Relaxed point defects in La2HfTe4Se (Pnma)

Each is one defect in a periodic cell, named by the atoms that it adds and removes. Nearby atoms may have rearranged, and its site needn't be the most stable one. Unless it was free, the lattice is the bulk crystal's, which may come from another functional.

Te in place of one Hf atom (Hf7La16Se8Te33, charge +2), loosely relaxed in r2SCAN+rVV10:
64
Lattice="0 9.0623 -8.2117 0 9.0623 8.2117 12.6126 0 0" pbc="T T T"
La 2.229 9.046 -7.684
Te 5.417 9.4 -6.718
Te 11.777 9.231 -5.741
Se 2.664 6.796 -5.346
Te 2.501 11.329 -5.285
Hf 0.125 6.774 -4.686
La 8.496 9.064 -4.656
Te 6.248 6.802 -4.553
Te 12.549 11.326 -3.888
Te 6.371 11.329 -3.657
La 4.132 4.528 -3.533
La 4.114 9.049 -3.536
La 4.112 13.609 -3.535
Te 10.231 6.781 -3.051
Se 9.931 11.327 -2.841
Te 0.917 4.887 -2.576
Te 0.91 8.771 -2.501
Te 0.906 13.885 -2.499
Te 7.181 4.865 -1.493
Te 7.177 8.723 -1.494
Te 7.18 13.933 -1.493
Se 3.676 2.265 -1.272
Se 3.649 11.329 -1.259
Te 3.939 6.805 -1.091
Te 3.938 15.853 -1.089
Hf 6.235 11.329 -0.654
Hf 6.249 2.267 -0.645
La 10.365 4.539 -0.604
La 10.357 9.066 -0.593
La 10.357 13.588 -0.591
Te 0.057 2.269 -0.457
Te 0.004 11.326 -0.038
La 2.23 4.551 0.527
Te 12.527 6.845 0.458
Te 12.529 15.814 0.458
La 2.276 9.062 0.585
La 2.274 13.594 0.583
Hf 6.38 6.788 0.659
Hf 6.38 15.867 0.661
Te 8.708 2.264 1.101
Te 8.694 11.328 1.086
Se 8.953 6.814 1.253
Se 8.953 15.844 1.253
Te 5.415 4.195 1.495
Te 5.452 9.398 1.496
Te 5.447 13.259 1.497
Te 11.781 4.361 2.469
Te 11.768 9.413 2.697
Te 11.769 13.243 2.695
Se 2.663 6.797 2.867
Te 2.423 11.327 3.087
Hf 0.123 6.819 3.527
La 8.483 9.065 3.542
La 8.483 13.591 3.542
La 8.498 4.529 3.552
Te 6.248 6.792 3.656
Te 6.391 11.327 4.564
La 4.133 9.065 4.679
Hf 12.57 11.33 4.809
Te 10.227 6.81 5.161
Se 9.978 11.329 5.344
Te 0.915 8.712 5.635
Te 7.185 8.731 6.725
La 10.368 9.056 7.605

Te in place of one Hf atom (Hf7La16Se8Te33, charge -2), loosely relaxed in r2SCAN+rVV10:
64
Lattice="0 9.0623 -8.2117 0 9.0623 8.2117 12.6126 0 0" pbc="T T T"
La 2.193 9.034 -7.723
Te 5.384 9.385 -6.759
Te 11.648 9.335 -5.617
Se 2.632 6.735 -5.469
Te 2.474 11.327 -5.458
Hf 0.045 6.783 -4.816
La 8.598 9.104 -4.558
Te 6.239 6.809 -4.538
Te 6.329 11.33 -3.712
La 4.062 4.508 -3.634
La 4.088 9.074 -3.648
La 4.086 13.583 -3.648
Te 0.611 11.327 -3.074
Te 10.285 6.809 -2.964
Te 0.925 4.834 -2.661
Te 1.072 8.513 -2.641
Se 9.675 11.329 -2.599
Te 1.07 14.144 -2.634
Te 7.252 4.856 -1.452
Te 7.175 8.678 -1.476
Te 7.182 13.978 -1.473
Se 3.677 2.265 -1.338
Se 3.745 11.327 -1.285
Te 4.008 6.757 -1.146
Te 4.004 15.902 -1.147
Hf 6.24 2.267 -0.665
Hf 6.343 11.329 -0.704
La 10.394 4.562 -0.452
La 10.276 9.133 -0.505
La 10.28 13.524 -0.505
Te 0.043 2.266 -0.449
Te 0.04 11.327 -0.28
Te 12.542 6.878 0.418
La 2.296 9.037 0.432
La 2.296 13.618 0.432
Te 12.544 15.779 0.412
La 2.193 4.561 0.49
Hf 6.382 6.792 0.681
Hf 6.38 15.863 0.679
Te 8.656 2.267 1.142
Te 8.619 11.33 1.218
Se 8.933 6.857 1.324
Se 8.931 15.799 1.322
Te 5.385 4.208 1.454
Te 5.419 9.398 1.467
Te 5.418 13.258 1.469
Te 11.643 4.262 2.599
Se 2.635 6.86 2.742
Te 11.626 9.396 2.656
Te 11.628 13.257 2.655
Te 2.328 11.328 2.95
Hf 0.048 6.81 3.4
La 8.519 9.036 3.645
La 8.52 13.621 3.647
La 8.597 4.491 3.655
Te 6.238 6.785 3.673
La 4.066 9.087 4.579
Te 6.37 11.33 4.559
Hf 12.508 11.326 4.776
Te 10.285 6.784 5.249
Se 9.954 11.329 5.445
Te 0.927 8.757 5.554
Te 7.249 8.74 6.756
La 10.392 9.033 7.759

Te in place of one Hf atom (Hf7La16Se8Te33, charge +1, atomic moments summing to 0.6 μB), relaxed in r2SCAN+rVV10:
64
Lattice="0 9.0623 -8.2117 0 9.0623 8.2117 12.6126 0 0" pbc="T T T"
La 2.224 9.05 -7.689
Te 5.411 9.394 -6.721
Te 11.78 9.264 -5.702
Se 2.662 6.792 -5.378
Te 2.484 11.328 -5.27
Hf 0.119 6.763 -4.702
Te 6.248 6.797 -4.553
La 8.508 9.061 -4.631
Te 12.562 11.328 -3.768
Te 6.37 11.33 -3.65
La 4.116 4.522 -3.564
La 4.109 9.044 -3.542
La 4.107 13.614 -3.541
Te 10.242 6.791 -3.019
Se 9.912 11.328 -2.822
Te 0.933 4.856 -2.6
Te 0.937 8.689 -2.534
Te 0.936 13.968 -2.533
Te 7.195 4.861 -1.479
Te 7.197 8.732 -1.477
Te 7.201 13.926 -1.478
Se 3.681 2.266 -1.28
Se 3.649 11.328 -1.281
Te 3.948 6.793 -1.097
Te 3.948 15.865 -1.099
Hf 6.234 11.33 -0.654
Hf 6.25 2.267 -0.646
La 10.369 4.535 -0.584
Te 0.049 2.267 -0.46
La 10.376 9.072 -0.55
La 10.378 13.583 -0.549
Te 0.045 11.327 -0.186
La 2.224 4.544 0.521
Te 12.526 6.809 0.463
Te 12.526 15.848 0.462
La 2.249 9.058 0.555
La 2.25 13.599 0.553
Hf 6.378 6.794 0.665
Hf 6.378 15.862 0.664
Te 8.703 2.264 1.115
Te 8.679 11.327 1.106
Se 8.95 6.806 1.271
Se 8.949 15.851 1.271
Te 5.41 4.2 1.493
Te 5.426 9.395 1.491
Te 5.425 13.261 1.492
Te 11.781 4.331 2.51
Te 11.734 9.397 2.663
Te 11.734 13.259 2.663
Se 2.662 6.801 2.833
Te 2.393 11.33 3.042
Hf 0.12 6.831 3.511
La 8.51 4.533 3.581
La 8.509 9.057 3.566
La 8.507 13.6 3.565
Te 6.25 6.799 3.66
La 4.115 9.075 4.647
Te 6.392 11.329 4.562
Hf 12.56 11.327 4.787
Te 10.245 6.801 5.194
Se 9.974 11.329 5.365
Te 0.928 8.735 5.617
Te 7.19 8.733 6.731
La 10.366 9.058 7.626

La in place of one Se atom (Hf8La17Se7Te32, charge +1), relaxed in r2SCAN+rVV10:
64
Lattice="0 9.0623 -8.2117 0 9.0623 8.2117 12.6126 0 0" pbc="T T T"
La 2.274 9.099 -7.698
Te 5.489 9.339 -6.766
Se 2.635 6.769 -5.39
Te 11.621 9.422 -5.446
Te 2.407 11.328 -5.067
Te 6.256 6.477 -4.757
Hf 0.072 6.861 -4.698
La 8.433 9.006 -4.637
La 4.191 8.735 -3.79
La 4.192 13.921 -3.789
La 4.037 4.431 -3.601
Te 6.056 11.328 -3.484
Hf 12.506 11.328 -3.349
Te 10.312 6.811 -2.938
Se 9.899 11.328 -2.716
Te 0.916 4.855 -2.572
Te 1.077 8.801 -2.523
Te 1.077 13.854 -2.521
Te 7.331 8.664 -1.589
Te 7.327 13.994 -1.59
Te 7.231 4.844 -1.536
La 3.27 11.327 -1.531
Se 3.702 2.266 -1.277
Te 3.913 6.68 -1.186
Te 3.911 15.978 -1.185
Hf 6.277 2.266 -0.726
Hf 6.649 11.329 -0.656
La 10.411 9.032 -0.498
La 10.41 13.623 -0.499
Te 0.067 2.266 -0.351
La 10.334 4.48 -0.44
Te 0.119 11.328 -0.38
La 2.275 4.496 0.515
Te 12.447 6.617 0.509
Hf 6.342 6.879 0.516
Hf 6.341 15.777 0.517
Te 12.446 16.039 0.508
La 1.903 8.855 0.748
La 1.901 13.802 0.748
Te 5.012 9.523 0.933
Te 5.01 13.133 0.931
Te 8.603 2.263 1.174
Te 8.804 11.327 1.233
Se 8.92 6.797 1.264
Se 8.918 15.858 1.264
Te 5.488 4.255 1.445
Te 11.762 9.335 2.661
Te 11.761 13.32 2.662
Te 11.622 4.168 2.766
Se 2.635 6.824 2.821
Te 2.273 11.329 3.016
Hf 0.073 6.73 3.513
Te 6.257 7.115 3.452
La 8.434 4.587 3.574
La 8.705 9.085 3.682
La 8.704 13.57 3.684
Te 6.385 11.328 4.355
La 4.038 9.162 4.61
Hf 12.579 11.328 4.84
Te 10.313 6.781 5.273
Se 10 11.328 5.457
Te 0.916 8.737 5.637
Te 7.23 8.749 6.674
La 10.334 9.112 7.771

La in place of one Se atom (Hf8La17Se7Te32, charge +3, atomic moments summing to 1 μB), relaxed in r2SCAN+rVV10:
64
Lattice="0 9.0623 -8.2117 0 9.0623 8.2117 12.6126 0 0" pbc="T T T"
La 2.27 9.101 -7.695
Te 5.501 9.346 -6.756
Te 11.636 9.419 -5.468
Se 2.614 6.733 -5.391
Te 2.41 11.328 -5.043
Te 6.266 6.461 -4.754
Hf 0.047 6.856 -4.681
La 8.447 8.991 -4.664
La 4.194 8.685 -3.824
La 4.046 4.421 -3.567
Te 6.034 11.328 -3.458
Hf 12.427 11.327 -3.378
Te 10.299 6.812 -2.934
Se 9.87 11.328 -2.713
Te 0.906 4.862 -2.561
Te 1.065 8.804 -2.539
Te 1.062 13.85 -2.539
Te 7.313 8.664 -1.598
La 3.193 11.329 -1.639
Te 7.314 13.989 -1.597
Te 7.226 4.849 -1.535
Se 3.712 2.267 -1.258
Te 3.907 6.701 -1.176
Te 3.905 15.956 -1.174
Hf 6.294 2.266 -0.72
Hf 6.695 11.326 -0.622
La 10.39 8.999 -0.481
La 10.391 13.657 -0.481
La 10.346 4.478 -0.449
Te 0.099 11.327 -0.394
Te 0.077 2.267 -0.346
La 2.271 4.495 0.517
Te 12.454 6.634 0.51
Hf 6.346 6.865 0.518
Hf 6.345 15.789 0.518
Te 12.456 16.022 0.509
La 1.915 8.86 0.731
La 1.915 13.794 0.729
Te 5.046 13.122 0.948
Te 5.047 9.531 0.95
Te 8.618 2.265 1.178
Te 8.835 11.328 1.222
Se 8.92 6.804 1.266
Se 8.919 15.852 1.265
Te 5.501 4.247 1.457
Te 11.641 4.171 2.743
Te 11.777 9.346 2.66
Te 11.778 13.31 2.66
Se 2.614 6.86 2.822
Te 2.284 11.327 3.012
La 8.449 4.601 3.548
Hf 0.047 6.737 3.531
Te 6.265 7.132 3.457
La 8.715 9.094 3.7
La 8.716 13.562 3.701
La 4.194 4.909 4.389
Te 6.391 11.328 4.354
La 4.046 9.173 4.647
Hf 12.589 11.328 4.843
Te 10.298 6.783 5.277
Se 10.009 11.328 5.46
Te 0.905 8.731 5.651
Te 7.225 8.745 6.675
La 10.346 9.116 7.762

La in place of one Se atom (Hf8La17Se7Te32, charge +5), loosely relaxed in r2SCAN+rVV10:
64
Lattice="0 9.0623 -8.2117 0 9.0623 8.2117 12.6126 0 0" pbc="T T T"
La 2.296 9.107 -7.658
Te 5.563 9.343 -6.7
Te 11.704 9.395 -5.454
Se 2.645 6.701 -5.355
Te 2.433 11.327 -5.076
Te 6.297 6.364 -4.806
Hf 0.077 6.822 -4.656
La 8.496 8.931 -4.712
La 4.332 8.522 -3.781
La 4.065 4.389 -3.512
Te 5.903 11.326 -3.391
Hf 12.277 11.329 -3.401
Te 10.332 6.816 -2.925
Se 9.8 11.33 -2.713
Te 0.902 4.865 -2.521
Te 1.118 8.801 -2.546
Te 1.12 13.852 -2.543
La 2.991 11.327 -2.01
Te 7.311 8.656 -1.647
Te 7.313 13.994 -1.643
Te 7.237 4.845 -1.531
Se 3.751 2.262 -1.209
Te 3.91 6.66 -1.143
Te 3.904 15.998 -1.143
Hf 6.339 2.268 -0.687
Hf 6.691 11.324 -0.625
La 10.385 4.469 -0.465
La 10.362 8.973 -0.45
Te 0.101 11.328 -0.412
La 10.364 13.686 -0.448
Te 0.114 2.268 -0.326
Te 12.481 6.651 0.52
Hf 6.362 6.872 0.49
Hf 6.358 15.785 0.49
Te 12.482 16.004 0.519
La 2.3 4.485 0.554
La 1.923 8.88 0.795
La 1.922 13.777 0.794
Te 5.035 9.548 0.903
Te 5.036 13.104 0.902
Te 8.666 2.263 1.209
Se 8.946 6.8 1.247
Te 8.811 11.327 1.213
Se 8.942 15.859 1.246
Te 5.563 4.256 1.513
Te 11.79 9.359 2.677
Te 11.796 13.294 2.672
Te 11.705 4.199 2.754
Se 2.648 6.891 2.856
Te 2.335 11.326 3.047
Te 6.298 7.226 3.402
La 8.498 4.663 3.499
Hf 0.081 6.77 3.557
La 8.754 9.12 3.731
La 8.757 13.536 3.731
Te 6.41 11.328 4.345
La 4.335 5.071 4.435
La 4.074 9.199 4.696
Hf 0.015 11.331 4.857
Te 10.334 6.781 5.284
Se 10.045 11.327 5.472
Te 0.906 8.735 5.685
Te 7.243 8.755 6.685
La 10.39 9.124 7.747

La in place of one Se atom (Hf8La17Se7Te32, charge +2, atomic moments summing to 0.5 μB), relaxed in r2SCAN+rVV10:
64
Lattice="0 9.0623 -8.2117 0 9.0623 8.2117 12.6126 0 0" pbc="T T T"
La 2.266 9.097 -7.691
Te 5.493 9.338 -6.761
Te 11.636 9.424 -5.455
Se 2.615 6.753 -5.386
Te 2.41 11.327 -5.055
Te 6.259 6.467 -4.759
Hf 0.051 6.86 -4.682
La 8.448 8.998 -4.656
La 4.193 8.71 -3.81
La 4.041 4.424 -3.579
Te 6.068 11.329 -3.497
Hf 12.491 11.328 -3.353
Te 10.299 6.81 -2.934
Se 9.893 11.327 -2.717
Te 0.907 4.859 -2.563
Te 1.071 8.798 -2.526
Te 1.07 13.857 -2.524
Te 7.314 8.66 -1.602
La 3.252 11.327 -1.605
Te 7.316 13.994 -1.6
Te 7.227 4.845 -1.534
Se 3.702 2.266 -1.264
Te 3.907 6.689 -1.18
Te 3.907 15.97 -1.179
Hf 6.282 2.266 -0.721
Hf 6.674 11.326 -0.659
La 10.401 9.027 -0.493
La 10.401 13.628 -0.493
La 10.341 4.482 -0.445
Te 0.117 11.328 -0.384
Te 0.07 2.266 -0.346
La 2.265 4.497 0.52
Te 12.445 6.634 0.514
Hf 6.34 6.875 0.517
Hf 6.34 15.78 0.517
Te 12.446 16.023 0.514
La 1.917 8.859 0.74
La 1.917 13.797 0.741
Te 5.028 9.531 0.945
Te 5.029 13.123 0.943
Te 8.612 2.264 1.17
Te 8.813 11.326 1.232
Se 8.917 6.803 1.262
Se 8.917 15.853 1.26
Te 5.49 4.256 1.45
Te 11.77 9.341 2.664
Te 11.769 13.314 2.664
Te 11.639 4.167 2.755
Se 2.616 6.84 2.826
Te 2.279 11.328 3.015
Hf 0.053 6.732 3.529
Te 6.258 7.126 3.453
La 8.449 4.595 3.555
La 8.707 9.092 3.691
La 8.707 13.562 3.691
La 4.19 4.884 4.405
Te 6.386 11.328 4.354
La 4.041 9.17 4.633
Hf 12.584 11.327 4.844
Te 10.301 6.782 5.276
Se 10.003 11.329 5.46
Te 0.905 8.733 5.65
Te 7.227 8.749 6.677
La 10.342 9.112 7.765

La in place of one Se atom (Hf8La17Se7Te32, charge +4, atomic moments summing to 0.5 μB), loosely relaxed in r2SCAN+rVV10:
64
Lattice="0 9.0623 -8.2117 0 9.0623 8.2117 12.6126 0 0" pbc="T T T"
La 2.261 9.103 -7.655
Te 5.518 9.337 -6.729
Te 11.688 9.416 -5.463
Se 2.62 6.708 -5.385
Te 2.423 11.351 -5.03
Te 6.265 6.407 -4.779
Hf 0.056 6.833 -4.673
La 8.479 8.968 -4.688
La 4.235 8.611 -3.805
La 4.04 4.399 -3.534
Te 5.953 11.318 -3.427
Hf 12.395 11.338 -3.384
Te 10.306 6.814 -2.937
Se 9.847 11.335 -2.729
Te 0.894 4.856 -2.545
Te 1.089 8.814 -2.531
Te 1.097 13.856 -2.539
La 3.114 11.314 -1.808
Te 7.301 8.657 -1.634
Te 7.294 13.998 -1.636
Te 7.219 4.842 -1.532
Se 3.72 2.267 -1.218
Te 3.891 6.672 -1.151
Te 3.9 15.989 -1.156
Hf 6.307 2.261 -0.7
Hf 6.679 11.328 -0.639
La 10.357 4.477 -0.463
La 10.368 8.998 -0.488
La 10.37 13.663 -0.474
Te 0.095 11.325 -0.4
Te 0.084 2.265 -0.34
Te 12.452 6.647 0.504
Hf 6.342 6.865 0.498
Hf 6.346 15.786 0.504
Te 12.455 16.006 0.516
La 2.261 4.487 0.553
La 1.913 13.772 0.735
La 1.894 8.851 0.787
Te 5.011 9.542 0.898
Te 5.029 13.105 0.895
Te 8.638 2.263 1.188
Te 8.805 11.327 1.207
Se 8.919 6.811 1.251
Se 8.922 15.851 1.254
Te 5.525 4.247 1.497
Te 11.671 4.18 2.729
Te 11.774 9.354 2.661
Te 11.779 13.297 2.66
Se 2.611 6.866 2.849
Te 2.284 11.323 3.027
Te 6.27 7.196 3.423
La 8.482 4.624 3.517
Hf 0.038 6.749 3.541
La 8.727 9.112 3.712
La 8.722 13.55 3.71
Te 6.388 11.328 4.338
La 4.284 5.03 4.424
La 4.041 9.201 4.681
Hf 12.589 11.327 4.85
Te 10.297 6.779 5.278
Se 10.01 11.328 5.469
Te 0.892 8.73 5.667
Te 7.225 8.748 6.674
La 10.363 9.114 7.756

La in place of one Te atom (Hf8La17Se8Te31, charge +1, atomic moments summing to 0.9 μB), relaxed in r2SCAN+rVV10:
64
Lattice="0 9.0623 -8.2117 0 9.0623 8.2117 12.6126 0 0" pbc="T T T"
La 2.171 9.079 -7.648
Te 5.476 9.38 -6.59
Te 11.817 9.372 -5.606
Se 2.618 6.717 -5.426
Te 2.474 11.324 -5.163
Hf 0.068 6.75 -4.757
La 8.711 8.79 -4.749
Te 6.281 6.682 -4.544
La 6.272 11.325 -3.945
La 4.102 4.452 -3.553
La 3.922 13.883 -3.553
La 3.924 8.766 -3.549
Hf 12.539 11.323 -3.458
Te 10.302 6.714 -2.943
Se 9.937 11.324 -2.909
Te 0.952 4.834 -2.604
Te 0.852 8.707 -2.603
Te 0.85 13.942 -2.608
Te 7.132 8.948 -1.732
Se 3.922 11.325 -1.702
Te 7.134 13.7 -1.735
Te 7.189 4.863 -1.417
Se 3.703 2.263 -1.205
Te 3.924 6.703 -1.04
Te 3.925 15.945 -1.044
Hf 6.268 2.264 -0.594
La 10.362 9.099 -0.597
La 10.364 13.55 -0.596
La 10.351 4.498 -0.489
Te 0.084 11.325 -0.489
Te 0.042 2.262 -0.433
Hf 6.239 11.325 -0.421
Te 12.502 6.795 0.438
Te 12.502 15.856 0.44
La 2.153 9.031 0.512
La 2.152 13.619 0.511
La 2.168 4.508 0.566
Hf 6.332 6.836 0.683
Hf 6.334 15.815 0.682
Se 8.914 6.957 1.2
Te 8.724 11.325 1.152
Se 8.915 15.694 1.2
Te 8.641 2.263 1.266
Te 5.25 9.379 1.473
Te 5.25 13.272 1.471
Te 5.476 4.206 1.624
Te 11.819 4.211 2.602
Te 11.742 9.41 2.605
Te 11.746 13.24 2.607
Se 2.614 6.871 2.786
Te 2.347 11.324 2.974
La 8.713 4.799 3.462
Hf 0.063 6.837 3.454
La 8.612 9.107 3.611
La 8.613 13.543 3.611
Te 6.281 6.903 3.666
Te 6.413 11.326 4.559
La 4.104 9.136 4.657
Hf 12.57 11.325 4.782
Te 10.299 6.873 5.272
Se 9.991 11.325 5.432
Te 0.953 8.755 5.606
Te 7.189 8.726 6.794
La 10.35 9.09 7.724

La in place of one Te atom (Hf8La17Se8Te31, charge +3), relaxed in r2SCAN+rVV10:
64
Lattice="0 9.0623 -8.2117 0 9.0623 8.2117 12.6126 0 0" pbc="T T T"
La 1.845 8.981 -7.691
La 5.392 10.058 -6.64
Te 11.787 9.34 -5.606
Se 2.613 6.874 -5.397
Te 2.496 11.238 -5.246
Te 6.101 7.309 -4.952
Hf 0.073 6.7 -4.738
La 8.774 9.064 -4.504
Te 6.36 11.249 -3.776
La 4.136 4.666 -3.679
La 4.12 13.634 -3.54
Hf 12.583 11.302 -3.443
La 3.938 9.056 -3.292
Te 10.289 6.704 -2.987
Se 10.017 11.319 -2.82
Te 1.038 4.792 -2.634
Te 0.801 8.691 -2.551
Te 0.985 13.886 -2.638
Te 7.141 5.127 -1.737
Te 7.209 13.801 -1.587
Te 7.204 8.731 -1.509
Se 3.667 11.387 -1.245
Te 3.911 6.757 -1.057
Se 3.829 2.048 -1.031
Hf 6.433 2.537 -0.949
Te 3.919 15.972 -0.911
Hf 6.229 11.26 -0.64
Te 12.59 2.3 -0.468
La 10.291 4.512 -0.507
La 10.461 9.032 -0.513
La 10.376 13.509 -0.549
Te 0.091 11.325 -0.44
Te 12.45 15.731 0.44
La 2.212 4.495 0.54
Te 12.538 6.711 0.459
Hf 6.546 15.623 0.488
Hf 6.377 6.867 0.636
La 2.171 9.028 0.621
La 2.219 13.57 0.567
Te 8.557 2.183 1.124
Te 8.674 11.283 1.087
Se 8.943 6.765 1.259
Se 9.023 15.738 1.259
Te 5.466 4.253 1.401
Te 5.375 9.386 1.486
Te 5.458 13.236 1.523
Te 11.711 4.141 2.638
Te 11.743 9.343 2.612
Te 11.701 13.197 2.641
Se 2.646 6.758 2.842
Te 2.397 11.324 3.064
La 8.525 4.549 3.54
Hf 0.067 6.736 3.46
La 8.58 9.072 3.523
La 8.52 13.614 3.492
Te 6.268 6.844 3.707
Te 6.37 11.316 4.423
La 4.094 9.07 4.713
Hf 12.544 11.298 4.769
Te 10.22 6.78 5.213
Se 9.929 11.295 5.381
Te 0.874 8.703 5.601
Te 7.023 8.803 7.005
La 10.343 9.01 7.656

La in place of one Te atom (Hf8La17Se8Te31, charge +5), relaxed in r2SCAN+rVV10:
64
Lattice="0 9.0623 -8.2117 0 9.0623 8.2117 12.6126 0 0" pbc="T T T"
La 1.815 8.968 -7.718
La 5.34 10.082 -6.55
Te 11.799 9.35 -5.605
Se 2.625 6.879 -5.373
Te 2.524 11.169 -5.24
Te 6.103 7.403 -5.027
Hf 0.084 6.706 -4.731
La 8.827 9.078 -4.476
Te 6.348 11.229 -3.787
La 4.108 4.654 -3.691
La 4.106 13.646 -3.519
Hf 12.571 11.303 -3.442
La 3.92 9.025 -3.128
Te 10.288 6.706 -2.986
Se 10.007 11.333 -2.819
Te 1.024 4.785 -2.617
Te 0.802 8.695 -2.552
Te 0.972 13.88 -2.637
Te 7.159 5.166 -1.79
Te 7.213 13.786 -1.636
Te 7.165 8.738 -1.529
Se 3.671 11.394 -1.229
Se 3.869 2.047 -0.976
Hf 6.455 2.631 -0.972
Te 3.902 6.712 -1.017
Te 3.912 15.976 -0.904
Hf 6.231 11.268 -0.619
La 10.393 13.511 -0.556
Te 12.58 2.288 -0.462
La 10.337 4.526 -0.532
La 10.468 9.033 -0.508
Te 0.094 11.32 -0.442
Hf 6.529 15.553 0.412
Te 12.548 6.715 0.45
Te 12.434 15.735 0.454
La 2.184 4.483 0.569
Hf 6.384 6.884 0.629
La 2.19 13.571 0.582
La 2.146 9.023 0.673
Te 8.539 2.19 1.099
Te 8.682 11.285 1.075
Se 8.947 6.766 1.229
Se 8.993 15.723 1.238
Te 5.523 4.25 1.394
Te 5.383 9.393 1.496
Te 5.452 13.237 1.535
Te 11.732 4.129 2.618
Te 11.759 9.344 2.603
Te 11.73 13.201 2.637
Se 2.646 6.739 2.85
Te 2.402 11.316 3.082
La 8.542 4.561 3.511
Hf 0.057 6.734 3.464
La 8.59 9.066 3.491
La 8.563 13.583 3.475
Te 6.262 6.834 3.692
Te 6.364 11.318 4.426
La 4.093 9.048 4.714
Hf 12.541 11.293 4.767
Te 10.207 6.782 5.201
Se 9.927 11.297 5.362
Te 0.864 8.698 5.598
Te 6.99 8.841 7.007
La 10.345 9.001 7.633

La in place of one Te atom (Hf8La17Se8Te31, charge -1), loosely relaxed in r2SCAN+rVV10:
64
Lattice="0 9.0623 -8.2117 0 9.0623 8.2117 12.6126 0 0" pbc="T T T"
La 2.175 9.071 -7.646
Te 5.482 9.356 -6.584
Te 11.796 9.373 -5.606
Se 2.61 6.722 -5.437
Te 2.487 11.324 -5.187
Hf 0.061 6.756 -4.767
La 8.649 8.768 -4.777
Te 6.279 6.633 -4.547
La 6.265 11.327 -4.013
La 4.091 4.439 -3.568
La 3.988 13.877 -3.55
La 3.992 8.777 -3.547
Hf 12.546 11.328 -3.469
Te 10.289 6.702 -2.942
Se 9.952 11.329 -2.932
Te 0.972 4.825 -2.616
Te 0.891 8.715 -2.638
Te 0.887 13.943 -2.633
Te 7.101 8.971 -1.768
Te 7.102 13.684 -1.768
Se 3.899 11.327 -1.704
Te 7.198 4.861 -1.417
Se 3.709 2.266 -1.194
Te 3.934 6.686 -1.056
Te 3.936 15.966 -1.06
Hf 6.273 2.266 -0.576
La 10.317 9.103 -0.64
La 10.318 13.553 -0.64
La 10.321 4.502 -0.468
Te 0.069 11.328 -0.505
Hf 6.198 11.328 -0.451
Te 0.037 2.265 -0.44
Te 12.492 6.804 0.436
Te 12.492 15.853 0.435
La 2.166 9.034 0.475
La 2.162 13.625 0.481
La 2.173 4.521 0.569
Hf 6.339 6.837 0.673
Hf 6.339 15.815 0.672
Te 8.686 11.328 1.131
Se 8.911 7.006 1.199
Se 8.912 15.651 1.197
Te 8.635 2.265 1.285
Te 5.24 9.385 1.444
Te 5.237 13.268 1.445
Te 5.482 4.234 1.63
Te 11.8 4.217 2.604
Te 11.737 9.41 2.603
Te 11.741 13.242 2.602
Se 2.609 6.874 2.773
Te 2.329 11.328 2.951
La 8.653 4.825 3.435
Hf 0.06 6.836 3.445
La 8.628 9.126 3.597
La 8.63 13.531 3.596
Te 6.28 6.958 3.666
La 4.094 9.155 4.643
Te 6.409 11.33 4.557
Hf 12.564 11.327 4.782
Te 10.289 6.893 5.274
Se 9.994 11.329 5.431
Te 0.975 8.768 5.592
Te 7.196 8.731 6.795
La 10.321 9.093 7.743

La in place of one Te atom (Hf8La17Se8Te31, charge +2, atomic moments summing to 0.5 μB), relaxed in r2SCAN+rVV10:
64
Lattice="0 9.0623 -8.2117 0 9.0623 8.2117 12.6126 0 0" pbc="T T T"
La 2.172 9.077 -7.639
Te 5.495 9.38 -6.582
Te 11.811 9.371 -5.614
Se 2.614 6.711 -5.424
Te 2.474 11.324 -5.165
Hf 0.061 6.747 -4.76
La 8.705 8.784 -4.747
Te 6.267 6.683 -4.544
La 6.29 11.324 -3.945
La 3.91 8.772 -3.55
La 3.908 13.877 -3.552
La 4.087 4.454 -3.547
Hf 12.535 11.324 -3.474
Te 10.293 6.712 -2.953
Se 9.927 11.327 -2.911
Te 0.925 4.837 -2.598
Te 0.837 8.707 -2.606
Te 0.832 13.943 -2.607
Te 7.146 8.939 -1.734
Se 3.934 11.324 -1.711
Te 7.145 13.709 -1.736
Te 7.2 4.865 -1.419
Se 3.704 2.264 -1.197
Te 3.924 6.704 -1.042
Te 3.924 15.945 -1.044
Hf 6.273 2.262 -0.595
La 10.384 9.101 -0.592
La 10.385 13.55 -0.59
La 10.384 4.501 -0.499
Te 0.098 11.324 -0.495
Te 0.055 2.262 -0.43
Hf 6.246 11.325 -0.424
Te 12.506 6.8 0.439
Te 12.506 15.852 0.441
La 2.161 9.03 0.517
La 2.159 13.62 0.516
La 2.171 4.511 0.572
Hf 6.33 6.837 0.679
Hf 6.329 15.813 0.679
Se 8.914 6.957 1.191
Te 8.731 11.326 1.15
Se 8.913 15.695 1.194
Te 8.643 2.265 1.27
Te 5.27 9.385 1.48
Te 5.264 13.265 1.476
Te 5.492 4.205 1.631
Te 11.813 4.214 2.593
Te 11.732 9.412 2.601
Te 11.734 13.236 2.603
Se 2.613 6.876 2.789
Te 2.348 11.325 2.98
La 8.708 4.81 3.465
Hf 0.058 6.839 3.451
La 8.589 9.112 3.619
La 8.588 13.537 3.62
Te 6.268 6.903 3.668
Te 6.401 11.324 4.568
La 4.087 9.133 4.666
Hf 12.573 11.323 4.773
Te 10.293 6.877 5.262
Se 9.989 11.325 5.437
Te 0.924 8.748 5.613
Te 7.202 8.722 6.793
La 10.383 9.088 7.716
